Relaxed structures from a DFT study of interstitial H in a stack of amorphous Al2O3 between W(110) electrodes with 6.2 more O per nm²

They can include metastable forms and reference structures, such as a clean host or a free molecule. Learned potentials proposed many of the starting structures, and made any amorphous part.

A periodic cell (Al66HO113W80), relaxed in r2SCAN:
260
Lattice="10.3903 0 0 -0.9665 10.9352 0 0.2203 -0.4904 27.9733" pbc="T T T"
W 0.178 5.747 0.007
W 5.216 6.979 0.038
W 5.055 9.629 0.01
W 3.163 2.251 0.128
W 0.541 2.876 0.067
W 5.675 4.19 0.084
W 2.674 7.666 0.075
W 6.555 8.02 2.147
W 8.969 10.089 2.136
W 4.621 0.503 2.202
W 1.976 1.193 2.232
W 9.667 1.905 2.183
W 7.05 2.553 2.216
W 4.358 3.255 2.242
W 1.698 3.956 2.198
W 9.431 4.637 2.176
W 6.787 5.283 2.198
W 1.462 6.677 2.201
W 9.219 7.36 2.172
W 1.23 9.409 2.174
W 6.29 10.743 2.152
W 4.122 5.973 2.259
W 3.885 8.712 2.253
W 0.735 0.171 4.421
W 8.481 0.856 4.431
W 0.249 5.638 4.441
W 7.993 6.318 4.426
W 0.009 8.381 4.424
W 7.75 9.06 4.395
W 5.093 9.739 4.427
W 5.807 1.545 4.462
W 3.154 2.216 4.468
W 0.499 2.91 4.457
W 8.221 3.602 4.454
W 5.582 4.269 4.485
W 2.92 4.954 4.48
W 5.336 6.995 4.46
W 2.66 7.694 4.461
W 2.421 10.428 4.468
W 9.222 7.352 6.634
W 6.546 8.032 6.621
W 6.293 10.789 6.626
W 4.614 0.522 6.729
W 1.944 1.181 6.745
W 9.657 1.89 6.671
W 7.024 2.589 6.705
W 4.348 3.263 6.741
W 1.679 3.935 6.713
W 9.444 4.627 6.723
W 4.123 5.967 6.737
W 1.47 6.642 6.681
W 3.852 8.726 6.686
W 1.228 9.425 6.694
W 8.959 10.111 6.659
W 6.795 5.296 6.75
W 7.83 9.105 8.744
W 3.115 2.199 8.826
W 5.378 7.178 8.811
W 2.665 7.727 8.843
W 0 8.308 8.76
W 5.261 9.759 8.779
W 8.427 0.977 8.895
W 5.728 1.584 8.916
W 0.41 2.824 8.948
W 7.984 6.44 8.885
W 0.712 0.189 9.031
W 8.182 3.629 9.004
W 5.552 4.194 9.046
W 2.839 4.938 9.008
W 0.198 5.754 8.956
W 2.395 10.337 9.102
O 6.773 0.447 10.237
O 1.994 3.281 10.209
O 9.313 9.444 10.208
O 9.87 4.101 10.31
O 4.208 1.191 10.442
O 6.646 6.43 10.38
O 9.998 1.307 10.45
O 4.195 4.717 10.491
O 1.612 5.667 10.549
O 2.007 -0.168 10.572
O 6.997 3.761 10.614
O 2.671 8.861 10.838
Al 4.379 8.331 10.947
Al 0.831 4.289 11.525
Al 6.905 -0.062 11.896
Al 1.239 9.563 11.89
Al 8.77 9.554 11.903
Al 4.223 5.286 12.113
O 4.889 6.943 12.145
O 8.235 7.929 12.145
O 8.596 -0.105 12.211
Al 4.076 1.081 12.216
Al 6.836 6.779 12.165
O 5.262 9.291 12.184
Al 9.786 1.435 12.315
Al 7.281 3.904 12.409
O 0.773 2.722 12.514
O 0.701 7.93 12.478
O 8.025 5.514 12.635
O 8.358 2.486 12.691
O 5.495 4.294 12.704
O 0.364 5.491 12.795
Al 9.476 6.722 12.771
O -0.304 10.313 12.824
O 5.757 0.852 12.924
O 2.391 10.529 12.94
O 3.555 2.537 13.139
Al 1.747 6.714 13.247
O 2.922 5.361 13.302
Al 4.978 8.213 13.621
Al 1.899 2.553 13.831
O 3.202 8.063 13.832
O 6.418 7.215 14.046
Al 5.019 3.347 14.138
O 9.834 1.117 14.207
O 6.893 3.495 14.356
Al 2.464 9.533 14.449
Al 8.35 2.089 14.482
O 9.282 7.343 14.493
Al 0.696 -0.117 14.697
Al 5.758 0.316 14.665
O 5.36 9.548 14.799
O 2.025 1.124 14.877
O 0.844 9.278 15.024
O 1.504 6.564 15.091
O 4.881 1.872 15.223
O 1.563 3.693 15.192
Al 7.697 7.294 15.244
Al 2.613 5.161 15.263
O 4.263 4.442 15.37
O 7.185 1.082 15.468
O 9.015 3.384 15.564
Al 0.256 7.703 15.572
O 3.281 10.558 15.631
Al 7.56 4.349 15.766
Al 3.346 1.109 16.072
Al 0.167 3.616 16.29
O 7.94 5.935 16.338
O 7.365 8.652 16.358
O -0.77 10.575 16.447
Al 5.673 9.127 16.502
Al 6.141 1.99 16.7
O 6.335 3.728 16.81
Al 4.656 4.251 17.134
O 9.784 7.797 17.147
O 4.51 8.003 17.1
O 2.852 5.279 17.188
O 0.166 5.067 17.255
Al 8.742 9.278 17.29
O 0.168 2.319 17.546
O 4.383 2.298 17.487
O 2.406 0.755 17.582
Al 9.106 6.114 17.941
O 5.394 10.194 17.909
Al 0.578 0.56 18.007
Al 3.772 6.719 18.039
O 7.108 1.681 18.108
O 5.21 5.609 18.177
O 2.439 8.277 18.348
H 0.092 2.811 18.387
O 8.265 10.511 18.456
Al 1.496 5.289 18.551
Al 3.912 9.33 18.586
O 8.217 4.545 18.685
Al 3.576 1.332 18.763
Al 7.647 0.205 18.933
O 7.848 6.94 19.085
Al 7.649 2.951 19.236
Al 6.64 5.401 19.258
O 0.245 6.446 19.256
Al 1.017 8.106 19.392
O 2.926 6.053 19.519
O 0.069 9.53 19.51
O 4.21 -0.11 19.594
O 6.063 3.619 19.738
O 0.914 4.041 19.719
O 0.936 1.158 19.76
O 4.583 8.274 19.9
O 3.351 2.583 19.961
O 8.493 1.657 20.062
Al 1.632 2.616 20.447
O 6.193 10.533 20.602
Al 0.914 -0.285 20.841
Al -0.169 5.242 20.825
Al 3.36 7.218 20.77
Al 7.874 7.152 20.876
Al 4.854 3.202 20.984
O 6.494 6.006 20.981
O 1.786 8.01 21.038
Al 5.512 9.013 21.291
Al 4.046 0.078 21.435
O 9.041 4.114 21.414
Al 8.342 0.66 21.486
O 9.486 6.833 21.49
O 9.824 -0.288 21.832
O 3.948 4.565 21.785
O 2.294 0.22 21.897
O 4.864 1.614 21.867
O 7.187 8.476 21.858
O 1.177 5.575 21.966
O 4.014 9.662 22.123
O 1.683 2.809 22.189
O 4.402 7.175 22.217
O 6.189 3.764 22.324
Al 5.412 5.557 22.383
Al 0.742 7.334 22.363
Al 2.348 4.43 22.542
Al 7.945 3.517 22.556
O 7.623 1.739 22.671
Al 8.497 9.161 23.115
O -0.086 8.695 23.171
Al 5.916 2.041 23.29
Al 1.535 1.372 23.423
Al 3.642 8.437 23.499
O 2.181 7.25 23.686
O 5.925 5.862 24.057
O 7.587 10.446 24.132
O 5.718 0.507 24.244
O 0.025 2.177 24.204
O 3.104 1.671 24.274
O 8.05 3.839 24.303
O 2.592 4.572 24.265
O 8.161 7.811 24.346
O 5.305 8.655 24.345
O 0.944 -0.051 24.43
O 2.552 9.681 24.38
O 5.301 3.154 24.621
O -0.093 5.362 24.652
Al 0.795 9.281 24.752
Al 5.957 10.284 24.831
Al 4.079 0.324 24.91
Al 9.722 3.65 24.942
Al 1.582 6.072 24.94
Al 6.526 7.327 24.917
Al 3.566 3.271 25.007
Al 9.762 0.593 25.1
Al 6.511 4.494 25.226
Al 9.226 6.732 25.4
O 0.44 7.614 25.548
O 7.652 5.875 25.852
O 8.668 1.603 26.166
O 5.125 4.899 26.532
O 8.777 10.224 26.534
O 6.876 -0.327 26.598
O 4.264 0.523 26.648
O 2.777 3.041 26.555
O 2.175 5.769 26.605
O 6.334 7.952 26.63
O 1.04 9.718 26.614
O 10.204 3.62 26.676
W 8.354 2.963 27.84
W 0.242 7.88 27.762
W 8.634 0.383 27.866
W 3.212 4.493 27.943
W 8.205 5.797 27.906
W 8.11 8.456 27.917
W 0.876 -0.205 27.965
W 5.944 1.036 27.957
W 2.648 9.792 27.955

A periodic cell (Al66HO113W80), relaxed in r2SCAN:
260
Lattice="10.3903 0 0 -0.9665 10.9352 0 0.2203 -0.4904 27.9733" pbc="T T T"
W 0.177 5.75 0.007
W 5.216 6.984 0.039
W 5.055 9.634 0.011
W 3.163 2.257 0.128
W 0.541 2.88 0.068
W 5.675 4.194 0.085
W 2.673 7.67 0.074
W 6.556 8.024 2.147
W 8.97 10.093 2.136
W 4.622 0.507 2.203
W 1.977 1.198 2.233
W 9.668 1.908 2.184
W 7.051 2.556 2.217
W 4.359 3.26 2.242
W 1.699 3.96 2.199
W 9.432 4.64 2.176
W 6.788 5.287 2.198
W 1.463 6.681 2.201
W 9.221 7.364 2.172
W 1.231 9.413 2.173
W 6.291 10.747 2.152
W 4.122 5.977 2.259
W 3.885 8.716 2.253
W 0.736 0.174 4.422
W 8.483 0.859 4.432
W 0.251 5.64 4.442
W 7.994 6.32 4.425
W 0.011 8.384 4.424
W 7.751 9.063 4.395
W 5.095 9.742 4.427
W 5.808 1.548 4.463
W 3.156 2.219 4.469
W 0.501 2.913 4.457
W 8.224 3.604 4.454
W 5.584 4.272 4.485
W 2.922 4.956 4.48
W 5.337 6.998 4.458
W 2.662 7.697 4.461
W 2.423 10.431 4.468
W 9.225 7.352 6.633
W 6.549 8.034 6.62
W 6.294 10.79 6.627
W 4.616 0.524 6.73
W 1.947 1.183 6.747
W 9.659 1.891 6.672
W 7.026 2.591 6.708
W 4.352 3.266 6.744
W 1.683 3.937 6.716
W 9.447 4.627 6.722
W 6.799 5.297 6.747
W 4.126 5.968 6.736
W 1.473 6.643 6.68
W 3.854 8.727 6.685
W 1.23 9.426 6.693
W 8.96 10.112 6.66
W 7.83 9.101 8.744
W 3.121 2.199 8.827
W 5.38 7.175 8.805
W 2.667 7.727 8.84
W 0.002 8.305 8.758
W 5.262 9.759 8.778
W 8.432 0.973 8.896
W 5.732 1.587 8.918
W 0.412 2.82 8.949
W 7.987 6.432 8.876
W 0.713 0.187 9.031
W 8.187 3.628 9.008
W 2.844 4.94 9.011
W 0.202 5.752 8.959
W 5.561 4.204 9.053
W 2.397 10.337 9.102
O 6.777 0.448 10.236
O 1.997 3.275 10.21
O 9.315 9.44 10.207
O 9.874 4.093 10.313
O 4.21 1.195 10.445
O 6.639 6.399 10.367
O 9.998 1.299 10.456
O 4.195 4.706 10.495
O 2.008 -0.171 10.573
O 7.002 3.736 10.623
O 1.612 5.66 10.553
O 2.674 8.858 10.837
Al 4.38 8.322 10.941
Al 0.835 4.276 11.528
Al 6.907 -0.069 11.892
Al 8.765 9.545 11.899
Al 1.238 9.553 11.883
Al 4.229 5.274 12.117
Al 6.839 6.763 12.149
O 4.896 6.93 12.132
O 8.234 7.917 12.134
O 8.597 -0.112 12.219
Al 4.073 1.076 12.218
O 5.266 9.282 12.174
Al 9.792 1.426 12.323
Al 7.284 3.887 12.42
O 0.781 2.705 12.519
O 0.699 7.918 12.467
O 8.026 5.502 12.627
O 8.373 2.479 12.717
O 5.491 4.267 12.708
O 0.365 5.481 12.795
Al 9.476 6.712 12.765
O -0.306 10.296 12.825
O 5.758 0.843 12.919
O 2.377 10.529 12.94
O 3.546 2.514 13.166
Al 1.746 6.704 13.238
O 2.926 5.357 13.301
Al 4.989 8.199 13.608
O 3.214 8.048 13.811
Al 1.89 2.55 13.854
O 6.419 7.193 14.031
O 9.855 1.102 14.225
Al 5.02 3.332 14.15
O 6.896 3.492 14.366
Al 2.481 9.513 14.43
Al 8.372 2.083 14.508
O 9.28 7.341 14.487
Al 0.701 -0.168 14.693
Al 5.778 0.304 14.656
O 5.379 9.535 14.783
O 2.003 1.136 14.959
O 0.863 9.258 15
O 1.506 6.567 15.087
O 4.898 1.852 15.231
O 1.532 3.727 15.166
Al 7.691 7.276 15.233
Al 2.61 5.162 15.258
O 4.25 4.423 15.376
O 7.199 1.069 15.469
O 9.003 3.375 15.617
Al 0.253 7.698 15.569
O 3.305 10.533 15.601
Al 7.548 4.342 15.784
Al 3.39 1.065 16.104
Al 0.165 3.639 16.32
O 7.934 5.93 16.338
O 7.345 8.628 16.347
H 0.877 1.678 16.374
O -0.741 10.484 16.449
Al 5.662 9.123 16.494
Al 6.153 1.979 16.703
O 6.317 3.719 16.817
Al 4.639 4.242 17.14
O 9.773 7.776 17.143
O 4.511 7.997 17.1
O 0.462 2.092 17.161
O 2.845 5.282 17.192
O 0.157 5.065 17.289
Al 8.712 9.241 17.279
O 4.37 2.273 17.485
O 2.495 0.598 17.614
O 5.386 10.205 17.895
Al 9.097 6.114 17.952
Al 3.772 6.719 18.041
Al 0.651 0.414 18.079
O 7.133 1.686 18.104
O 5.2 5.599 18.183
O 2.442 8.298 18.343
O 8.256 10.472 18.453
Al 1.489 5.308 18.568
Al 3.914 9.34 18.594
O 8.204 4.555 18.682
Al 3.594 1.309 18.784
Al 7.655 0.206 18.933
O 7.838 6.949 19.088
Al 7.671 2.955 19.244
Al 6.63 5.395 19.262
O 0.24 6.488 19.256
Al 1.013 8.142 19.37
O 0.113 9.624 19.434
O 2.924 6.079 19.522
O 4.244 -0.111 19.631
O 0.921 1.181 19.748
O 6.069 3.608 19.744
O 0.931 4.11 19.767
O 4.584 8.284 19.905
O 3.341 2.582 19.953
O 8.499 1.648 20.065
Al 1.606 2.647 20.411
O 6.193 10.535 20.602
Al 0.92 -0.255 20.843
Al -0.164 5.261 20.833
Al 3.346 7.245 20.771
Al 7.861 7.153 20.879
Al 4.846 3.202 20.982
O 6.481 6.008 20.982
O 1.764 8.047 21.029
Al 5.511 9.022 21.293
O 9.027 4.139 21.41
Al 4.052 0.082 21.454
Al 8.341 0.662 21.49
O 9.48 6.856 21.49
O 9.827 -0.294 21.821
O 3.939 4.564 21.781
O 2.296 0.221 21.9
O 4.859 1.623 21.877
O 7.179 8.478 21.864
O 1.169 5.603 21.99
O 4.019 9.665 22.137
O 1.669 2.81 22.169
O 4.383 7.176 22.222
O 6.183 3.771 22.329
Al 5.397 5.562 22.383
Al 0.737 7.355 22.365
Al 2.335 4.431 22.529
Al 7.94 3.529 22.554
O 7.623 1.749 22.669
Al 8.493 9.161 23.116
O -0.091 8.708 23.178
Al 5.916 2.055 23.292
Al 1.533 1.387 23.418
Al 3.641 8.444 23.508
O 2.174 7.272 23.694
O 5.918 5.87 24.056
O 7.587 10.455 24.127
O 5.719 0.519 24.247
O 0.021 2.187 24.201
O 3.102 1.682 24.269
O 8.045 3.846 24.303
O 2.584 4.578 24.255
O 8.156 7.816 24.348
O 0.947 -0.037 24.431
O 5.304 8.662 24.352
O 2.552 9.696 24.383
O 5.297 3.163 24.625
O -0.098 5.369 24.658
Al 0.796 9.291 24.754
Al 5.957 10.293 24.831
Al 4.079 0.338 24.911
Al 9.717 3.657 24.943
Al 1.578 6.078 24.934
Al 6.522 7.332 24.918
Al 3.561 3.282 25
Al 9.763 0.6 25.098
Al 6.506 4.503 25.223
Al 9.223 6.738 25.401
O 0.434 7.623 25.551
O 7.648 5.88 25.854
O 8.668 1.607 26.166
O 5.127 4.907 26.535
O 8.778 10.229 26.532
O 6.877 -0.322 26.599
O 4.264 0.53 26.649
O 2.781 3.049 26.552
O 2.175 5.775 26.602
O 6.335 7.957 26.633
O 1.042 9.725 26.615
O 10.204 3.624 26.677
W 8.354 2.967 27.841
W 0.242 7.884 27.761
W 8.635 0.387 27.865
W 3.211 4.498 27.942
W 8.206 5.801 27.907
W 8.11 8.46 27.919
W 0.876 -0.201 27.965
W 5.945 1.041 27.958
W 2.649 9.797 27.956

A periodic cell (Al66HO113W80), relaxed in r2SCAN:
260
Lattice="10.3903 0 0 -0.9665 10.9352 0 0.2203 -0.4904 27.9733" pbc="T T T"
W 0.674 0.259 0.007
W 0.194 5.739 0.009
W 5.221 6.959 0.041
W 5.065 9.606 0.013
W 2.447 10.271 0
W 3.168 2.236 0.123
W 0.549 2.861 0.068
W 5.687 4.166 0.087
W 2.682 7.645 0.079
W 8.976 10.073 2.146
W 4.629 0.487 2.204
W 1.981 1.179 2.235
W 9.674 1.888 2.185
W 7.058 2.531 2.217
W 4.363 3.238 2.235
W 1.703 3.945 2.189
W 9.437 4.623 2.171
W 6.794 5.266 2.193
W 1.466 6.672 2.199
W 9.226 7.345 2.18
W 6.561 8.003 2.154
W 1.239 9.397 2.181
W 6.297 10.725 2.162
W 4.127 5.962 2.257
W 3.892 8.696 2.26
W 0.739 0.162 4.434
W 8.486 0.841 4.435
W 0.5 2.9 4.447
W 8.225 3.587 4.448
W 0.248 5.632 4.431
W 7.992 6.31 4.422
W 0.006 8.377 4.427
W 7.747 9.047 4.407
W 5.089 9.726 4.439
W 5.813 1.526 4.459
W 3.161 2.199 4.46
W 5.59 4.255 4.47
W 2.919 4.944 4.459
W 5.343 6.979 4.462
W 2.661 7.687 4.463
W 2.423 10.414 4.478
W 9.201 7.35 6.629
W 6.522 8.019 6.636
W 6.293 10.782 6.637
W 4.612 0.513 6.737
W 9.672 1.894 6.692
W 7.049 2.565 6.693
W 4.356 3.233 6.703
W 1.677 3.923 6.668
W 9.437 4.624 6.699
W 4.113 5.98 6.704
W 1.458 6.65 6.661
W 3.856 8.714 6.701
W 1.231 9.417 6.721
W 8.95 10.113 6.673
W 1.948 1.183 6.75
W 6.788 5.281 6.754
W 7.786 9.11 8.748
W 2.83 4.894 8.844
W -0.08 8.336 8.764
W 5.25 9.748 8.791
W 8.434 0.992 8.905
W 5.729 1.558 8.921
W 3.136 2.236 8.85
W 5.597 4.166 8.897
W 0.138 5.734 8.896
W 7.969 6.459 8.897
W 5.308 7.123 8.903
W 2.572 7.698 8.923
W 0.703 0.234 9.025
W 0.477 2.876 9.002
W 8.214 3.686 9.024
W 2.387 10.32 9.1
O 4.427 5.26 10.141
O 1.81 6.096 10.123
O 6.759 0.439 10.25
O 9.268 9.49 10.203
O 2.115 3.474 10.281
O 10.071 4.217 10.345
O 4.182 1.198 10.432
O 9.993 1.389 10.437
O 6.726 6.642 10.414
O 1.982 -0.141 10.53
O 7.033 3.857 10.577
O 2.643 8.906 10.808
Al 4.349 8.385 11.016
Al 1.063 4.32 11.675
Al 6.875 -0.001 11.942
Al 4.249 5.326 11.881
Al 1.171 9.622 11.876
Al 8.743 9.627 11.92
O 8.578 -0.019 12.185
Al 4.019 1.134 12.236
Al 6.805 6.892 12.222
O 4.896 6.965 12.162
O 8.21 8.016 12.181
O 5.273 9.325 12.213
Al 9.756 1.519 12.352
O 0.672 7.983 12.403
O 0.772 2.739 12.548
Al 7.195 3.958 12.463
O 5.347 4.184 12.53
O 2.647 5.269 12.539
O 7.938 5.576 12.611
O 8.292 2.544 12.744
O 0.277 5.576 12.651
Al 9.396 6.755 12.769
O -0.325 10.379 12.803
O 5.696 0.894 12.921
O 2.349 10.546 12.866
O 3.445 2.554 13.145
Al 1.717 6.718 13.104
O 3.189 8.06 13.743
Al 4.974 8.277 13.695
Al 1.834 2.527 13.944
Al 4.874 3.435 14.14
O 6.402 7.272 14.074
O 9.824 1.165 14.212
O 6.736 3.696 14.335
Al 2.406 9.524 14.352
Al 8.344 2.117 14.537
O 9.239 7.318 14.49
Al 0.678 -0.094 14.743
Al 5.675 0.394 14.681
O 5.397 9.622 14.831
O 2.022 1.095 14.938
O 1.464 6.559 14.914
O 0.806 9.254 14.962
O 4.766 1.986 15.247
O 1.423 3.726 15.218
O 4.072 4.687 15.227
Al 7.673 7.305 15.295
O 7.113 1.163 15.436
Al 2.367 5.187 15.523
Al 0.227 7.691 15.533
O 3.246 10.534 15.462
O 8.9 3.448 15.583
Al 7.423 4.36 15.83
Al 3.388 1.019 16.17
Al 0.042 3.555 16.431
O 7.861 5.944 16.375
O 7.384 8.666 16.397
O -0.816 10.54 16.421
Al 5.722 9.214 16.554
Al 6.131 1.934 16.809
O 6.132 3.706 16.819
Al 4.534 4.468 17.049
O 9.796 7.776 17.126
O 4.488 8.156 17.145
O 0.182 5.114 17.247
O 2.751 5.632 17.195
Al 8.777 9.272 17.34
O 4.724 1.168 17.517
O 0.067 2.297 17.528
H 3.518 3.306 17.481
O 2.32 0.705 17.61
Al 0.489 0.707 17.952
O 7.35 1.75 18.046
Al 9.12 6.131 17.953
O 5.566 10.172 18.044
O 5.202 5.735 18.144
Al 3.752 6.868 18.105
O 2.489 8.319 18.472
O 8.36 10.522 18.512
Al 1.51 5.305 18.586
O 8.213 4.598 18.654
Al 4.002 9.377 18.657
Al 3.561 1.099 18.789
Al 7.759 0.269 18.958
O 7.868 6.97 19.1
Al 7.785 2.986 19.232
Al 6.619 5.41 19.232
O 0.271 6.444 19.307
Al 1.076 8.073 19.508
O 2.968 6.061 19.571
O 4.166 -0.267 19.75
O 6.127 3.601 19.73
O -0.022 9.331 19.743
O 0.97 1.074 19.793
O 1.013 4.097 19.812
O 3.402 2.446 19.916
O 4.655 8.253 19.963
O 8.533 1.681 20.134
Al 1.651 2.574 20.356
O 7.214 -0.359 20.644
Al 3.42 7.199 20.818
Al 0.915 -0.325 20.878
Al 4.864 3.117 20.903
Al -0.12 5.221 20.85
Al 7.9 7.135 20.879
O 6.5 5.995 20.986
O 1.856 7.971 21.149
Al 5.583 9.07 21.283
O 9.059 4.102 21.411
Al 4.051 0.015 21.518
Al 8.388 0.677 21.532
O 9.494 6.79 21.549
O 3.978 4.469 21.756
O 9.85 -0.277 21.926
O 4.887 1.57 21.889
O 7.211 8.466 21.88
O 2.299 0.147 21.989
O 1.705 2.736 22.142
O 1.18 5.547 22.065
O 4.086 9.619 22.192
O 6.218 3.73 22.347
O 4.356 7.059 22.314
Al 5.423 5.493 22.371
Al 0.742 7.304 22.394
Al 7.969 3.498 22.548
Al 2.369 4.351 22.477
O 7.663 1.723 22.74
Al 8.508 9.143 23.113
O -0.088 8.657 23.215
Al 5.938 2.031 23.282
Al 1.56 1.312 23.382
Al 3.659 8.381 23.516
O 2.155 7.258 23.795
O 5.955 5.828 24.065
O 0.053 2.144 24.216
O 2.618 4.513 24.227
O 7.604 10.404 24.182
O 5.737 0.5 24.273
O 3.115 1.632 24.28
O 8.081 3.831 24.312
O 8.147 7.774 24.348
O 5.306 8.626 24.399
O 2.576 9.654 24.408
O 0.974 -0.078 24.483
O 5.321 3.128 24.646
O -0.061 5.334 24.678
Al 0.816 9.243 24.741
Al 5.963 10.264 24.834
Al 4.098 0.298 24.91
Al 9.748 3.616 24.93
Al 1.641 5.958 24.899
Al 6.512 7.314 24.902
Al 3.579 3.22 24.979
Al 9.783 0.566 25.092
Al 6.529 4.472 25.195
Al 9.224 6.688 25.33
O 0.346 7.638 25.611
O 7.7 5.823 25.883
O 8.693 1.569 26.187
O 2.798 3.029 26.547
O 5.167 4.89 26.546
O 6.889 -0.355 26.613
O 2.182 5.749 26.598
O 8.796 10.19 26.573
O 4.273 0.501 26.661
O 10.189 3.608 26.688
O 6.359 7.906 26.651
O 1.071 9.671 26.652
W 0.23 7.868 27.717
W 8.362 2.928 27.841
W 8.642 0.354 27.876
W 3.224 4.474 27.935
W 8.235 5.778 27.902
W 8.11 8.427 27.944
W 5.954 1.01 27.959
